Relaxed point defects in Cs2Sn2Se5 (C2/c)

Each is one defect in a periodic cell, named by the atoms that it adds and removes. Nearby atoms may have rearranged, and its site needn't be the most stable one. Unless it was free, the lattice is the bulk crystal's, which may come from another functional.

One Sn vacancy (Cs16Se40Sn15), relaxed in r2SCAN+rVV10:
71
Lattice="-7.7966 0 -11.6477 11.6591 -8.7283 -0.1422 -7.7966 -17.4565 -11.6477" pbc="T T T"
Cs -2.42 -24.615 -19.659
Cs -8.249 -20.265 -19.573
Sn -4.503 -20.51 -18.231
Sn -10.331 -16.137 -18.127
Se -2.063 -21.225 -17.924
Se -7.905 -16.886 -17.843
Se -3.807 -17.989 -17.184
Se -9.652 -13.658 -17.062
Sn -1.375 -18.717 -16.93
Sn -7.206 -14.376 -16.832
Se -0.384 -25.011 -16.295
Se -6.192 -20.701 -16.305
Se -0.286 -16.303 -16.289
Se -6.176 -11.931 -16.201
Cs -3.381 -14.57 -15.493
Cs -9.171 -10.122 -15.428
Se -0.969 -20.015 -14.65
Se -1.108 -11.298 -14.702
Se -6.799 -15.698 -14.581
Cs 1.436 -23.354 -13.797
Cs -4.446 -18.901 -13.82
Cs 1.758 -14.698 -13.792
Cs -4.509 -10.045 -13.805
Se -1.552 -16.228 -12.99
Se -7.457 -11.93 -12.965
Se -1.783 -7.517 -12.791
Se -7.527 -3.241 -12.76
Sn -0.565 -18.69 -12.403
Sn -0.637 -10.067 -12.443
Sn -6.408 -14.363 -12.339
Se 1.771 -9.274 -12.202
Se 1.879 -18.002 -12.118
Se -3.978 -13.625 -12.069
Se -6.751 -5.539 -11.98
Se 0.103 -21.209 -11.369
Se 0.081 -12.545 -11.397
Se -5.705 -16.869 -11.287
Se -5.801 -8.116 -11.159
Sn 2.543 -20.51 -11.105
Sn -3.277 -16.118 -11.038
Sn 2.443 -11.694 -10.969
Sn -3.349 -7.838 -10.758
Se 3.569 -22.97 -10.51
Se -2.276 -18.597 -10.45
Se -2.264 -10.147 -10.4
Se 3.571 -13.999 -10.079
Cs 0.474 -7.135 -9.761
Cs -5.263 -3.011 -9.713
Cs 0.513 -15.937 -9.642
Cs -5.406 -11.609 -9.582
Se 2.931 -19.182 -8.844
Se -2.881 -14.821 -8.756
Se 2.873 -10.34 -8.78
Se -2.911 -6.151 -8.841
Cs 5.386 -15.893 -7.904
Cs -0.479 -11.635 -7.882
Se 2.322 -5.473 -7.329
Se 2.278 -14.188 -7.179
Se -3.59 -9.854 -7.157
Se -3.582 -1.104 -7.152
Sn 3.277 -11.721 -6.549
Se -0.101 -8.259 -6.488
Sn -2.494 -7.446 -6.519
Se 5.719 -12.453 -6.342
Se 3.949 -9.216 -5.564
Se -1.73 -5.024 -5.544
Sn 6.376 -9.955 -5.326
Sn 0.723 -5.832 -5.313
Cs -1.492 -1.65 -3.812
Cs 4.414 -5.663 -3.635
Se 1.219 -6.958 -3.139
